Relaxed structures from a DFT study of interstitial He at the intrinsic stacking fault on (111) in Al (Fm-3m)

They can include metastable forms, forms that only their symmetry keeps from distorting, and reference structures, such as a clean host or a free molecule. Many lattices were held, and may come from another functional. Learned potentials proposed many of the starting structures, and made any amorphous part.

A periodic cell with the fault and a point defect at one site (132 Al and 1 He atoms), relaxed in r2SCAN:
133
Lattice="8.4618 -4.8854 0 0 9.7708 0 0 0 25.3872" pbc="T T T"
Al 5.641 -3.256 2.274
Al 1.41 -0.813 2.275
Al 4.23 -0.814 2.275
Al 7.051 -0.812 2.275
Al -0.001 1.631 2.275
Al 2.819 1.63 2.274
Al 5.639 1.63 2.275
Al 1.409 4.073 2.275
Al 4.23 4.072 2.275
Al 7.05 4.072 2.275
Al -0.001 6.516 2.274
Al 2.821 6.516 2.275
Al 7.051 -4.07 4.574
Al 2.821 -1.628 4.573
Al 5.641 -1.628 4.573
Al 1.409 0.816 4.574
Al 4.229 0.816 4.573
Al 7.051 0.816 4.573
Al -0.001 3.26 4.573
Al 2.819 3.258 4.573
Al 5.639 3.258 4.573
Al 1.409 5.702 4.573
Al 4.231 5.701 4.573
Al -0.001 8.144 4.574
Al 4.232 -2.442 6.876
Al 7.053 -2.442 6.88
Al -0.001 0.001 6.886
Al 2.818 0 6.88
Al 5.64 0.001 6.866
Al 1.408 2.444 6.88
Al 4.228 2.443 6.876
Al 7.05 2.446 6.88
Al -0.001 4.889 6.876
Al 2.82 4.887 6.866
Al 5.642 4.886 6.88
Al 1.41 7.332 6.88
Al 5.644 -3.257 9.176
Al 1.409 -0.812 9.197
Al 4.238 -0.811 9.161
Al 7.045 -0.807 9.161
Al -0.001 1.629 9.197
Al 2.816 1.628 9.176
Al 5.638 1.622 9.161
Al 1.415 4.078 9.161
Al 4.222 4.075 9.161
Al 7.051 4.073 9.197
Al -0.001 6.519 9.176
Al 2.822 6.507 9.161
Al 2.879 -1.661 11.438
Al 5.581 3.224 11.438
Al -0.001 3.327 11.438
Al 7.065 -4.078 11.534
Al 5.671 -1.638 11.483
Al 1.396 0.808 11.534
Al 4.205 0.795 11.483
Al 7.045 0.848 11.483
Al 2.789 3.247 11.483
Al 1.415 5.733 11.483
Al 4.255 5.681 11.483
Al -0.001 8.16 11.534
Al 5.71 -3.296 13.838
Al 1.732 -0.999 13.79
Al 4.342 -0.87 13.827
Al 7.044 -0.687 13.827
Al 2.75 1.59 13.838
Al 5.535 1.562 13.827
Al -0.001 2.002 13.79
Al 6.728 3.886 13.79
Al 4.118 4.015 13.827
Al 1.416 4.198 13.827
Al 2.926 6.447 13.827
Al -0.001 6.596 13.838
He -0.001 0.001 13.979
Al 7.048 -4.068 16.151
Al 2.86 -1.65 16.183
Al 5.664 -1.63 16.161
Al 1.413 0.817 16.151
Al 4.216 0.797 16.161
Al 7.042 0.838 16.161
Al 5.6 3.235 16.183
Al -0.001 3.305 16.183
Al 2.796 3.255 16.161
Al 1.419 5.723 16.161
Al 4.245 5.682 16.161
Al -0.001 8.14 16.151
Al 4.241 -2.447 18.464
Al 7.054 -2.441 18.459
Al -0.001 0.001 18.464
Al 2.818 -0.002 18.459
Al 5.64 0.001 18.46
Al 1.406 2.444 18.459
Al 4.22 2.438 18.464
Al 7.049 2.447 18.459
Al -0.001 4.899 18.464
Al 2.82 4.887 18.46
Al 5.642 4.884 18.459
Al 1.411 7.333 18.459
Al 5.641 -3.256 20.766
Al 1.411 -0.814 20.764
Al 4.231 -0.813 20.764
Al 7.05 -0.812 20.764
Al -0.001 1.632 20.764
Al 2.819 1.629 20.766
Al 5.64 1.629 20.764
Al 1.41 4.074 20.764
Al 4.229 4.073 20.764
Al 7.049 4.072 20.764
Al -0.001 6.516 20.766
Al 2.82 6.514 20.764
Al 7.049 -4.069 23.063
Al 2.82 -1.627 23.063
Al 5.64 -1.626 23.064
Al 1.411 0.816 23.063
Al 4.231 0.816 23.064
Al 7.05 0.815 23.064
Al -0.001 3.259 23.063
Al 2.82 3.259 23.064
Al 5.64 3.258 23.063
Al 1.41 5.7 23.064
Al 4.229 5.701 23.064
Al -0.001 8.142 23.063
Al 4.23 -2.441 25.362
Al 7.051 -2.441 25.363
Al -0.001 0.001 25.365
Al 2.82 0.001 25.363
Al 5.64 0.001 25.363
Al 1.409 2.445 25.363
Al 4.23 2.444 25.362
Al 7.05 2.444 25.363
Al -0.001 4.887 25.362
Al 2.82 4.887 25.363
Al 5.64 4.886 25.363
Al 1.41 7.33 25.363

A periodic cell with the fault and a point defect at one site (132 Al and 1 He atoms), relaxed in r2SCAN:
133
Lattice="8.4618 -4.8854 0 0 9.7708 0 0 0 25.3872" pbc="T T T"
Al 5.64 -3.257 2.275
Al 8.46 -3.256 2.273
Al 4.23 -0.815 2.273
Al 7.05 -0.814 2.273
Al 2.82 1.629 2.277
Al 5.641 1.629 2.273
Al 8.461 1.629 2.275
Al 1.408 4.072 2.273
Al 4.23 4.072 2.273
Al 7.051 4.072 2.273
Al 2.819 6.514 2.273
Al 1.409 8.956 2.273
Al 7.051 -4.071 4.562
Al 2.82 -1.628 4.566
Al 5.64 -1.627 4.562
Al 8.461 -1.628 4.566
Al 1.407 0.813 4.568
Al 4.232 0.814 4.568
Al 7.05 0.815 4.562
Al 2.82 3.26 4.568
Al 5.64 3.257 4.566
Al 1.41 5.699 4.562
Al 4.23 5.699 4.562
Al 0 8.143 4.562
Al 7.045 -2.438 6.85
Al 2.821 0.007 6.871
Al 5.645 -0.002 6.862
Al 8.455 0.004 6.851
Al 1.416 2.44 6.871
Al 4.224 2.44 6.872
Al 7.057 2.447 6.851
Al 2.82 4.891 6.862
Al 5.647 4.889 6.851
Al 8.457 4.884 6.861
Al 1.41 7.321 6.85
Al 4.23 7.322 6.851
Al 8.428 -3.245 9.123
Al 4.239 -0.846 9.126
Al 5.673 1.64 9.125
Al 1.386 4.095 9.126
Al 4.256 4.095 9.125
Al 1.403 8.923 9.123
Al 5.641 -3.256 9.16
Al 7.055 -0.814 9.164
Al 2.819 1.628 9.231
Al 7.049 4.071 9.164
Al 0 6.514 9.16
Al 2.821 6.518 9.164
Al 1.21 0.7 11.332
Al 4.424 0.708 11.338
Al 2.824 3.479 11.338
Al 5.699 -1.661 11.495
Al 2.82 -1.569 11.493
Al 7.111 0.781 11.495
Al 0.051 3.228 11.493
Al 5.593 3.23 11.491
Al 8.402 3.221 11.495
Al 6.989 5.668 11.495
Al 1.41 5.768 11.495
Al 4.231 5.769 11.495
He 2.798 1.617 12.599
Al 5.641 -3.256 13.836
Al 1.414 -0.776 13.829
Al 4.226 -0.776 13.828
Al 7.067 -0.822 13.834
Al 0.034 1.614 13.829
Al 5.607 1.615 13.827
Al 1.44 4.049 13.828
Al 4.201 4.05 13.827
Al 7.035 4.063 13.834
Al 0 6.515 13.836
Al 2.821 6.532 13.834
Al 2.83 1.635 14.396
Al 2.819 -1.62 16.155
Al 5.652 -1.633 16.155
Al 7.06 0.807 16.155
Al 0.006 3.253 16.155
Al 5.632 3.253 16.155
Al 8.45 3.253 16.155
Al 1.411 5.712 16.155
Al 4.229 5.712 16.155
Al 7.042 5.692 16.155
Al 1.341 0.775 16.327
Al 4.302 0.772 16.332
Al 2.818 3.341 16.332
Al 4.234 -2.438 18.464
Al 7.052 -2.449 18.465
Al 2.819 -0.017 18.523
Al 5.673 -0.02 18.519
Al 7.048 2.437 18.465
Al 1.394 2.451 18.523
Al 4.245 2.452 18.523
Al 0.005 4.887 18.464
Al 2.819 4.924 18.519
Al 5.634 4.887 18.465
Al 8.428 4.867 18.516
Al 1.404 7.333 18.465
Al 8.453 -3.26 20.793
Al 4.235 -0.819 20.792
Al 7.061 -0.821 20.789
Al 2.819 1.629 20.792
Al 5.646 1.626 20.792
Al 8.46 1.628 20.777
Al 1.407 4.078 20.792
Al 4.23 4.078 20.792
Al 7.039 4.065 20.788
Al 2.819 6.527 20.789
Al 5.639 6.514 20.777
Al 1.403 8.952 20.793
Al 2.819 -1.629 23.082
Al 5.642 -1.629 23.077
Al 8.46 -1.628 23.082
Al 1.408 0.814 23.078
Al 4.23 0.814 23.078
Al 7.052 0.812 23.077
Al 2.819 3.258 23.078
Al 5.639 3.257 23.082
Al 8.457 3.256 23.077
Al 1.409 5.702 23.077
Al 4.229 5.703 23.077
Al 7.048 5.698 23.077
Al 7.05 -2.442 25.37
Al 2.819 -0.002 25.371
Al 5.64 0 25.369
Al 8.46 0 25.371
Al 1.407 2.444 25.371
Al 4.231 2.443 25.371
Al 7.05 2.443 25.37
Al 2.819 4.886 25.369
Al 5.64 4.885 25.37
Al 8.46 4.885 25.369
Al 1.409 7.328 25.37
Al 4.229 7.328 25.371

A periodic cell with the fault and a point defect at one site (132 Al and 1 He atoms), relaxed in r2SCAN:
133
Lattice="8.4618 -4.8854 0 0 9.7708 0 0 0 25.3872" pbc="T T T"
Al 4.23 -0.816 2.258
Al 7.053 -0.816 2.265
Al 0 1.626 2.266
Al 2.821 1.626 2.266
Al 5.641 1.624 2.265
Al 8.46 1.626 2.265
Al 1.41 4.067 2.258
Al 4.229 4.07 2.265
Al 7.052 4.069 2.258
Al 2.822 6.512 2.265
Al 5.641 6.509 2.265
Al 1.41 8.954 2.266
Al 5.619 -1.619 4.538
Al 5.663 3.267 4.538
Al 1.41 5.671 4.538
Al 2.821 -1.629 4.556
Al 1.41 0.811 4.581
Al 4.229 0.81 4.556
Al 7.051 0.811 4.568
Al 0.002 3.253 4.556
Al 2.819 3.253 4.556
Al 4.231 5.697 4.568
Al 7.053 5.696 4.556
Al 0 8.141 4.556
Al 6.979 -2.404 6.789
Al 4.303 2.482 6.789
Al 1.41 7.242 6.789
Al 0.015 0.006 6.892
Al 2.806 0.006 6.892
Al 5.614 0.022 6.873
Al 8.454 -0.039 6.873
Al 1.41 2.423 6.892
Al 7.086 2.452 6.873
Al 2.828 4.847 6.873
Al 5.669 4.907 6.873
Al 4.196 7.337 6.873
Al 8.178 -3.096 9.03
Al 3.104 1.789 9.03
Al 1.41 8.626 9.03
Al 4.16 -0.776 9.198
Al 6.956 -0.762 9.182
Al 5.737 1.681 9.182
Al 1.41 3.987 9.198
Al 4.327 4.123 9.182
Al 7.122 4.109 9.198
Al 0 6.401 9.182
Al 2.82 6.401 9.182
Al 5.546 6.567 9.182
He 1.41 0.811 9.989
Al 7.086 -4.056 11.499
Al 2.788 -1.61 11.499
Al 5.621 -1.619 11.511
Al 4.196 0.829 11.499
Al 7.051 0.811 11.518
Al 0.002 3.215 11.499
Al 2.818 3.215 11.499
Al 5.662 3.266 11.511
Al 1.41 5.673 11.511
Al 4.231 5.697 11.518
Al 0.033 8.161 11.499
Al 1.41 0.811 12.012
Al 4.226 -0.814 13.841
Al 7.045 -0.814 13.839
Al 5.647 1.63 13.839
Al 1.41 4.063 13.841
Al 4.237 4.072 13.839
Al 7.056 4.071 13.841
Al 0 6.504 13.839
Al 2.82 6.504 13.839
Al 5.635 6.515 13.839
Al 8.398 -3.223 13.988
Al 2.884 1.662 13.988
Al 1.41 8.88 13.988
Al 5.647 -1.635 16.162
Al 1.41 0.811 16.232
Al 4.251 0.798 16.198
Al 7.051 0.811 16.161
Al 8.44 3.243 16.198
Al 0.001 3.278 16.198
Al 2.819 3.278 16.198
Al 5.635 3.251 16.162
Al 1.41 5.704 16.162
Al 4.231 5.697 16.161
Al 7.031 5.684 16.198
Al 2.842 8.128 16.198
Al 7.051 -2.445 18.471
Al 2.828 -0.007 18.481
Al 5.648 -0.007 18.475
Al 1.41 2.448 18.481
Al 4.232 2.44 18.471
Al 7.044 2.436 18.475
Al 0 4.891 18.475
Al 2.82 4.891 18.475
Al 5.634 4.878 18.475
Al 8.454 4.878 18.481
Al 1.41 7.324 18.471
Al 4.238 7.322 18.475
Al 8.459 -3.258 20.772
Al 4.234 -0.819 20.774
Al 7.052 -0.818 20.77
Al 2.823 1.627 20.772
Al 5.64 1.626 20.77
Al 1.41 4.072 20.774
Al 4.23 4.068 20.77
Al 7.048 4.067 20.774
Al 0 6.512 20.77
Al 2.82 6.512 20.77
Al 5.642 6.511 20.77
Al 1.41 8.951 20.772
Al 5.642 -1.632 23.064
Al 8.461 -1.631 23.064
Al 1.41 0.811 23.064
Al 4.232 0.812 23.064
Al 7.051 0.811 23.06
Al 2.821 3.255 23.064
Al 5.64 3.254 23.064
Al 1.41 5.698 23.064
Al 4.231 5.697 23.06
Al 7.05 5.697 23.064
Al 0 8.138 23.064
Al 2.821 8.138 23.064
Al 7.05 -2.445 25.358
Al 2.822 -0.004 25.354
Al 5.643 -0.003 25.357
Al 8.46 -0.001 25.357
Al 1.41 2.442 25.354
Al 4.232 2.441 25.358
Al 7.05 2.438 25.357
Al 2.822 4.884 25.357
Al 5.639 4.883 25.357
Al 8.46 4.882 25.354
Al 1.41 7.324 25.358
Al 4.232 7.323 25.357

A periodic cell with the fault and a point defect at one site (132 Al and 1 He atoms), relaxed in r2SCAN:
133
Lattice="8.4618 -4.8854 0 0 9.7708 0 0 0 25.3872" pbc="T T T"
Al 8.461 -4.884 0.005
Al 4.239 -2.447 0.002
Al 7.05 -2.436 0.005
Al 2.825 -0.001 0.005
Al 1.41 2.449 0.005
Al 4.221 2.439 0.002
Al 7.047 2.441 0.005
Al -0.001 4.897 0.002
Al 5.635 4.885 0.005
Al 1.414 7.326 0.005
Al 5.64 -3.255 2.3
Al 8.46 -3.254 2.299
Al 1.409 -0.813 2.299
Al 4.231 -0.813 2.296
Al 7.049 -0.81 2.296
Al 2.818 1.63 2.3
Al 5.637 1.63 2.296
Al 8.46 1.631 2.3
Al 1.408 4.076 2.296
Al 4.227 4.072 2.296
Al 7.048 4.072 2.299
Al 2.82 6.515 2.296
Al 7.046 -4.067 4.592
Al 2.818 -1.626 4.588
Al 5.637 -1.625 4.589
Al 8.458 -1.625 4.588
Al 1.409 0.818 4.592
Al 4.228 0.818 4.589
Al 7.048 0.817 4.589
Al 2.817 3.26 4.589
Al 5.637 3.26 4.588
Al 8.458 3.257 4.592
Al 1.407 5.702 4.589
Al 4.227 5.703 4.589
Al 8.458 -4.882 6.892
Al 4.228 -2.44 6.885
Al 7.047 -2.438 6.888
Al 2.817 0.003 6.888
Al 5.637 0.003 6.885
Al 8.457 0.006 6.885
Al 1.406 2.447 6.888
Al 4.224 2.445 6.885
Al 7.046 2.445 6.888
Al 2.816 4.889 6.885
Al 5.636 4.888 6.888
Al 1.407 7.331 6.888
Al 5.639 -3.255 9.179
Al 8.458 -3.253 9.184
Al 1.407 -0.811 9.184
Al 4.226 -0.813 9.173
Al 7.05 -0.811 9.173
Al 2.815 1.631 9.179
Al 5.635 1.634 9.173
Al 8.457 1.634 9.179
Al 1.403 4.075 9.173
Al 4.228 4.072 9.173
Al 7.047 4.074 9.184
Al 2.818 6.519 9.173
Al 7.049 -4.069 11.496
Al 2.815 -1.625 11.494
Al 5.637 -1.614 11.468
Al 8.459 -1.628 11.495
Al 1.407 0.817 11.497
Al 4.238 0.812 11.468
Al 7.039 0.81 11.469
Al 2.818 3.271 11.469
Al 5.64 3.261 11.495
Al 8.459 3.26 11.497
Al 1.417 5.695 11.468
Al 4.217 5.697 11.468
Al 5.558 -3.208 13.727
Al 8.46 1.536 13.73
Al 2.9 1.677 13.73
Al 7.042 -0.851 13.814
Al 1.393 -0.803 13.842
Al 4.201 -0.786 13.814
Al -0.001 1.61 13.842
Al 5.678 1.642 13.815
Al 1.418 4.034 13.815
Al 4.259 4.099 13.814
Al 7.068 4.082 13.842
Al 2.782 6.527 13.814
Al 6.746 -3.894 15.98
Al 1.714 0.987 15.984
Al 0.003 7.794 15.984
Al 2.749 -1.586 16.149
Al 5.538 -1.566 16.143
Al 7.052 0.696 16.143
Al 4.336 0.874 16.144
Al 0.001 3.172 16.149
Al 2.924 3.317 16.143
Al 5.716 3.3 16.149
Al 1.412 5.58 16.144
Al 4.126 5.759 16.143
He 8.453 -4.879 16.821
Al 7.058 -2.479 18.435
Al 2.788 0.013 18.436
Al 1.406 2.406 18.436
Al 7.081 2.466 18.436
Al 5.677 4.899 18.435
Al 1.384 7.351 18.436
Al 4.208 -2.429 18.455
Al 5.643 0 18.467
Al 4.257 2.457 18.456
Al 0.001 4.857 18.456
Al 2.822 4.885 18.467
Al 0.004 -0.001 18.891
Al 5.643 -3.257 20.763
Al 4.234 -0.814 20.767
Al 7.052 -0.813 20.767
Al 2.822 1.628 20.763
Al 5.642 1.627 20.767
Al 1.412 4.072 20.767
Al 4.231 4.071 20.767
Al 0.001 6.514 20.763
Al 2.823 6.512 20.767
Al 1.463 -0.844 20.891
Al 0.001 1.687 20.89
Al 7.002 4.042 20.89
Al 7.041 -4.064 23.115
Al 2.844 -1.641 23.113
Al 5.644 -1.627 23.076
Al 1.422 0.821 23.116
Al 4.23 0.812 23.076
Al 7.05 0.817 23.076
Al 5.619 3.244 23.112
Al 0 3.284 23.112
Al 2.818 3.258 23.076
Al 1.413 5.702 23.076
Al 4.232 5.698 23.076
Al 0 8.13 23.116
Al 5.64 0.001 25.382
Al 2.82 4.887 25.382

A periodic cell with the fault and a point defect at one site (132 Al and 1 He atoms), relaxed in r2SCAN:
133
Lattice="8.4618 -4.8854 0 0 9.7708 0 0 0 25.3872" pbc="T T T"
He 2.822 1.627 0.681
Al 5.642 -3.258 2.302
Al 1.439 -0.792 2.276
Al 4.204 -0.792 2.276
Al 7.029 -0.802 2.293
Al 0.035 1.639 2.276
Al 5.608 1.639 2.276
Al 1.418 4.034 2.276
Al 4.225 4.034 2.276
Al 7.076 4.083 2.293
Al 0.001 6.512 2.302
Al 2.822 6.485 2.293
Al 2.822 1.627 2.73
Al 5.642 -1.631 4.6
Al 7.054 0.813 4.6
Al 0.001 3.256 4.598
Al 5.643 3.256 4.598
Al 1.41 5.699 4.6
Al 4.233 5.699 4.6
Al 7.051 5.698 4.6
Al 0.001 8.14 4.6
Al 2.822 8.14 4.598
Al 1.359 0.783 4.724
Al 4.284 0.783 4.724
Al 2.822 3.316 4.724
Al 4.234 -2.443 6.913
Al 7.053 -2.447 6.913
Al 5.665 -0.015 6.949
Al 7.052 2.439 6.913
Al 0.003 4.885 6.913
Al 2.822 4.91 6.949
Al 5.64 4.885 6.913
Al 8.44 4.871 6.949
Al 1.409 7.328 6.913
Al 2.822 -0.015 6.952
Al 1.399 2.448 6.952
Al 4.244 2.448 6.952
Al 5.642 -3.258 9.213
Al 8.457 -3.262 9.224
Al 4.238 -0.819 9.224
Al 7.061 -0.821 9.222
Al 2.822 1.627 9.225
Al 5.648 1.624 9.224
Al 1.411 4.076 9.224
Al 4.232 4.076 9.224
Al 7.044 4.065 9.222
Al 0.001 6.512 9.213
Al 2.822 6.522 9.222
Al 1.406 8.952 9.224
Al 2.822 -1.629 11.527
Al 5.644 -1.631 11.523
Al 1.408 0.811 11.525
Al 4.235 0.811 11.525
Al 7.054 0.811 11.523
Al 0.002 3.255 11.527
Al 2.822 3.259 11.525
Al 5.641 3.255 11.527
Al 8.461 3.255 11.523
Al 1.412 5.7 11.523
Al 4.231 5.7 11.523
Al 7.051 5.697 11.523
Al 5.642 -3.258 13.835
Al 4.232 -0.817 13.838
Al 7.052 -0.816 13.838
Al -0.001 1.627 13.838
Al 2.822 1.627 13.839
Al 5.644 1.627 13.838
Al 1.41 4.071 13.838
Al 4.233 4.071 13.838
Al 7.053 4.07 13.838
Al 0.001 6.512 13.835
Al 2.822 6.512 13.838
Al 1.411 8.954 13.838
Al 5.643 -1.632 16.14
Al 1.409 0.811 16.137
Al 4.234 0.811 16.137
Al 7.054 0.813 16.14
Al 0 3.256 16.141
Al 2.822 3.258 16.137
Al 5.643 3.256 16.141
Al 1.41 5.7 16.14
Al 4.233 5.7 16.14
Al 7.05 5.698 16.14
Al 0 8.139 16.14
Al 2.822 8.14 16.141
Al 4.234 -2.443 18.433
Al 7.052 -2.446 18.433
Al 0.002 -0.001 18.425
Al 2.822 -0.002 18.435
Al 5.641 -0.001 18.425
Al 1.411 2.441 18.435
Al 4.232 2.441 18.435
Al 7.053 2.439 18.433
Al 0.003 4.885 18.433
Al 2.822 4.883 18.425
Al 5.64 4.885 18.433
Al 1.409 7.327 18.433
Al 5.642 -3.258 20.739
Al 1.411 -0.813 20.73
Al 4.232 -0.813 20.73
Al 7.03 -0.803 20.711
Al 0.003 1.626 20.73
Al 5.64 1.626 20.73
Al 1.413 4.069 20.73
Al 4.23 4.069 20.73
Al 7.075 4.083 20.711
Al 0.001 6.512 20.739
Al 2.822 6.486 20.711
Al 2.822 1.627 20.76
Al 7.079 -4.048 23.041
Al 5.608 -1.619 23.041
Al 8.389 -1.587 22.96
Al 7.026 0.837 23.041
Al 5.716 3.298 22.96
Al 1.403 5.663 23.041
Al 4.24 5.663 23.041
Al 2.822 8.056 22.96
Al 0.036 8.151 23.041
Al 1.425 0.821 23.068
Al 4.218 0.821 23.068
Al 2.822 3.239 23.068
Al 2.822 -0.342 25.209
Al 1.116 2.612 25.209
Al 4.527 2.612 25.209
Al 6.956 -2.39 25.362
Al 0.069 0.038 25.368
Al 5.574 0.038 25.368
Al 8.367 0.055 25.362
Al 7.149 2.496 25.362
Al 2.822 4.806 25.368
Al 5.738 4.941 25.362
Al 1.41 7.215 25.362
Al 4.233 7.215 25.362

A periodic cell with the fault and a point defect at one site (132 Al and 1 He atoms), relaxed in r2SCAN:
133
Lattice="8.4618 -4.8854 0 0 9.7708 0 0 0 25.3872" pbc="T T T"
He 1.411 0.813 1.128
Al 4.193 -0.793 2.281
Al 7.019 -0.792 2.297
Al 5.679 1.644 2.297
Al 8.458 1.587 2.297
Al 1.411 4.025 2.281
Al 4.264 4.094 2.297
Al 7.091 4.092 2.281
Al 2.825 6.472 2.297
Al 5.605 6.529 2.297
Al 8.322 -3.177 2.411
Al 2.962 1.709 2.411
Al 1.411 8.793 2.411
Al 5.634 -1.625 4.604
Al 8.455 -1.607 4.638
Al 1.411 0.813 4.573
Al 4.254 0.808 4.638
Al 7.052 0.813 4.614
Al 8.447 3.238 4.638
Al 2.828 3.278 4.638
Al 5.65 3.261 4.604
Al 1.411 5.689 4.604
Al 4.232 5.698 4.614
Al 7.029 5.693 4.638
Al 2.837 8.124 4.638
Al 4.233 -2.445 6.927
Al 7.048 -2.441 6.919
Al 0.004 0.001 6.915
Al 2.818 0.001 6.915
Al 5.644 -0.002 6.927
Al 1.411 2.437 6.915
Al 4.236 2.444 6.919
Al 7.05 2.441 6.927
Al 0.001 4.886 6.927
Al 2.821 4.886 6.927
Al 5.64 4.883 6.927
Al 1.411 7.321 6.919
Al 5.643 -3.258 9.217
Al 8.46 -3.257 9.208
Al 4.232 -0.815 9.214
Al 7.052 -0.816 9.217
Al 2.824 1.629 9.208
Al 5.641 1.627 9.217
Al 1.411 4.07 9.214
Al 4.231 4.069 9.217
Al 7.052 4.07 9.214
Al 0.001 6.513 9.217
Al 2.821 6.513 9.217
Al 1.411 8.953 9.208
Al 2.822 -1.63 11.519
Al 5.642 -1.63 11.522
Al 1.411 0.813 11.514
Al 4.232 0.813 11.519
Al 7.052 0.813 11.52
Al 0.001 3.256 11.519
Al 2.821 3.256 11.519
Al 5.642 3.256 11.522
Al 1.411 5.698 11.522
Al 4.232 5.698 11.52
Al 7.052 5.698 11.519
Al 0.001 8.141 11.519
Al 5.643 -3.257 13.838
Al 1.411 -0.815 13.836
Al 4.231 -0.815 13.836
Al 7.052 -0.817 13.838
Al 0.001 1.627 13.836
Al 2.821 1.627 13.836
Al 5.641 1.628 13.838
Al 1.411 4.069 13.836
Al 4.232 4.069 13.838
Al 7.053 4.07 13.836
Al 0.002 6.513 13.838
Al 2.82 6.513 13.838
Al 2.822 -1.63 16.142
Al 5.642 -1.629 16.141
Al 1.411 0.813 16.146
Al 4.232 0.813 16.142
Al 7.052 0.813 16.143
Al 0.001 3.256 16.142
Al 2.821 3.256 16.142
Al 5.642 3.256 16.141
Al 1.411 5.698 16.141
Al 4.232 5.698 16.143
Al 7.052 5.698 16.142
Al 0 8.141 16.142
Al 4.232 -2.443 18.433
Al 7.052 -2.444 18.435
Al 2.824 -0.003 18.44
Al 5.641 -0.002 18.433
Al 1.411 2.444 18.44
Al 4.232 2.442 18.435
Al 7.052 2.442 18.433
Al 0.001 4.884 18.433
Al 2.821 4.884 18.433
Al 5.643 4.884 18.433
Al 8.46 4.883 18.44
Al 1.411 7.327 18.435
Al 5.64 -3.257 20.731
Al 1.411 -0.81 20.744
Al 4.236 -0.818 20.739
Al 7.051 -0.815 20.731
Al 0.006 1.624 20.744
Al 2.816 1.624 20.744
Al 5.643 1.628 20.731
Al 1.411 4.075 20.739
Al 4.233 4.071 20.731
Al 7.048 4.067 20.739
Al 0.001 6.511 20.731
Al 2.821 6.511 20.731
Al 5.65 -1.634 23.049
Al 8.447 -1.612 23.015
Al 4.254 0.817 23.015
Al 7.052 0.813 23.039
Al 8.455 3.234 23.015
Al 2.837 3.273 23.015
Al 5.634 3.251 23.049
Al 1.411 5.708 23.049
Al 4.232 5.698 23.039
Al 7.029 5.703 23.015
Al 2.829 8.119 23.015
Al 1.411 0.813 23.082
Al 2.965 -0.084 25.245
Al 1.411 2.608 25.245
Al 8.318 4.801 25.245
Al 7.091 -2.467 25.374
Al 5.68 -0.019 25.359
Al 8.459 0.041 25.359
Al 4.192 2.419 25.374
Al 7.018 2.417 25.359
Al 2.825 4.926 25.359
Al 5.604 4.867 25.359
Al 4.266 7.303 25.359
Al 1.411 7.372 25.374
